Relaxed structures: P4/nmm ZrSiSe(001) on I4/mcm Fe2B(001)

2 cells of ZrSiSe(001) on 1 of Fe2B(001), with [1-10] along [010]; the film is strained by −0.5% and −0.5% in the plane and +0.7% along its normal. The learned potential PET-MAD placed the film on the substrate, for up to three pairs of terminations. DFT then relaxed up to 6 Å on each side of the interface, with the rest of the substrate held and the rest of the film rigid, and the same atoms of each slab alone.

The interface (12 B, 24 Fe, 8 Se, 8 Si and 8 Zr atoms), relaxed in r2SCAN+rVV10:
60
Lattice="5.0809 0 0 0 5.0809 0 0 0 43.2" pbc="T T F"
B 0 0 7.359
B 2.541 2.541 7.359
Fe 3.389 0.849 8.415
Fe 0.849 1.692 8.415
Fe 4.232 3.389 8.415
Fe 1.692 4.232 8.415
B 0 0 9.472
B 2.541 2.541 9.472
Fe 1.692 0.849 10.528
Fe 4.232 1.692 10.528
Fe 0.849 3.389 10.528
Fe 3.389 4.232 10.528
B 0 0 11.585
B 2.541 2.541 11.585
Fe 3.389 0.849 12.641
Fe 0.849 1.692 12.641
Fe 4.232 3.389 12.641
Fe 1.692 4.232 12.641
B 0 0 13.697
B 2.541 2.541 13.697
Fe 1.69 0.849 14.748
Fe 4.231 1.69 14.748
Fe 0.849 3.39 14.748
Fe 3.39 4.231 14.748
B 2.54 2.539 15.801
B -0.001 5.08 15.801
Fe 3.385 0.844 16.856
Fe 0.844 1.694 16.856
Fe 4.235 3.384 16.856
Fe 1.695 4.235 16.856
B 2.539 2.539 17.783
B 5.08 5.079 17.783
Fe 1.637 0.9 18.978
Fe 4.177 1.636 18.977
Fe 0.901 3.441 18.978
Fe 3.441 4.177 18.978
Se 2.538 2.537 20.852
Se 5.078 5.077 20.852
Zr 5.078 2.537 21.956
Zr 2.538 5.077 21.956
Si 1.265 1.268 24.087
Si 3.806 1.264 24.087
Si 1.269 3.809 24.087
Si 3.81 3.804 24.087
Zr 2.538 2.537 26.248
Zr 5.078 5.077 26.248
Se 5.078 2.537 27.294
Se 2.538 5.077 27.294
Se 2.537 2.538 29.488
Se 5.078 5.078 29.488
Zr 5.078 2.537 30.533
Zr 2.538 5.077 30.533
Si 1.266 1.265 32.689
Si 3.807 1.266 32.688
Si 1.267 3.807 32.688
Si 3.806 3.805 32.689
Zr 2.535 2.535 34.835
Zr 5.075 5.075 34.835
Se 5.074 2.535 35.974
Se 2.534 5.076 35.974

The strained slab of P4/nmm ZrSiSe(001) alone (8 Se, 8 Si and 8 Zr atoms), relaxed in r2SCAN+rVV10:
24
Lattice="5.0809 0 0 0 5.0809 0 0 0 28.8" pbc="T T F"
Se 5.078 0.002 6.815
Se 2.538 2.543 6.814
Zr 2.539 0.001 7.956
Zr 5.08 2.542 7.957
Si 1.27 1.271 10.105
Si 3.81 1.27 10.104
Si 1.269 3.809 10.103
Si 3.81 3.812 10.105
Zr 0.001 0 12.26
Zr 2.541 2.54 12.26
Se 2.541 0 13.305
Se 0 2.54 13.305
Se 0 0.001 15.5
Se 2.54 2.542 15.5
Zr 2.541 0 16.545
Zr 0 2.541 16.545
Si 1.269 1.268 18.7
Si 3.81 1.27 18.699
Si 1.27 3.81 18.699
Si 3.809 3.809 18.7
Zr 2.538 2.539 20.846
Zr 5.079 5.079 20.846
Se 5.077 2.539 21.986
Se 2.537 5.079 21.986

The interface (12 B, 24 Fe, 8 Se, 8 Si and 8 Zr atoms), relaxed in r2SCAN+rVV10:
60
Lattice="5.0809 0 0 0 5.0809 0 0 0 43.2" pbc="T T F"
B 0 0 7.101
Fe 3.389 0.849 8.157
Fe 0.849 1.692 8.157
Fe 4.232 3.389 8.157
Fe 1.692 4.232 8.157
B 0 0 9.214
B 2.541 2.541 9.214
Fe 1.692 0.849 10.27
Fe 4.232 1.692 10.27
Fe 0.849 3.389 10.27
Fe 3.389 4.232 10.27
B 0 0 11.327
B 2.541 2.541 11.327
Fe 3.389 0.849 12.383
Fe 0.849 1.692 12.383
Fe 4.232 3.389 12.383
Fe 1.692 4.232 12.383
B 0 0 13.44
B 2.541 2.541 13.44
Fe 1.694 0.842 14.495
Fe 4.241 1.683 14.496
Fe 0.849 3.387 14.498
Fe 3.398 4.233 14.501
B 2.554 2.532 15.539
B 0.013 5.076 15.585
Fe 3.404 0.854 16.623
Fe 0.874 1.689 16.615
Fe 4.255 3.361 16.605
Fe 1.727 4.223 16.6
B 0.023 5.06 17.573
B 2.56 2.534 17.665
Fe 0.864 3.453 18.728
Fe 3.453 4.257 18.709
Fe 1.654 0.786 18.773
Fe 4.284 1.593 18.808
B 2.642 2.541 19.427
Se 0.677 2.323 20.924
Se 3.259 4.841 21.037
Zr 3.225 2.308 22.037
Zr 0.721 4.846 22.05
Si 1.996 1.03 24.2
Si 4.543 1.031 24.197
Si 1.989 3.568 24.205
Si 4.539 3.568 24.202
Zr 0.728 2.298 26.362
Zr 3.269 4.838 26.362
Se 3.268 2.298 27.407
Se 0.728 4.838 27.407
Se 0.727 2.299 29.601
Se 3.268 4.84 29.601
Zr 3.268 2.298 30.646
Zr 0.728 4.839 30.646
Si 1.997 1.028 32.801
Si 4.537 1.026 32.802
Si 1.996 3.566 32.802
Si 4.538 3.568 32.801
Zr 0.725 2.296 34.948
Zr 3.266 4.837 34.948
Se 3.264 2.296 36.088
Se 0.724 4.837 36.088
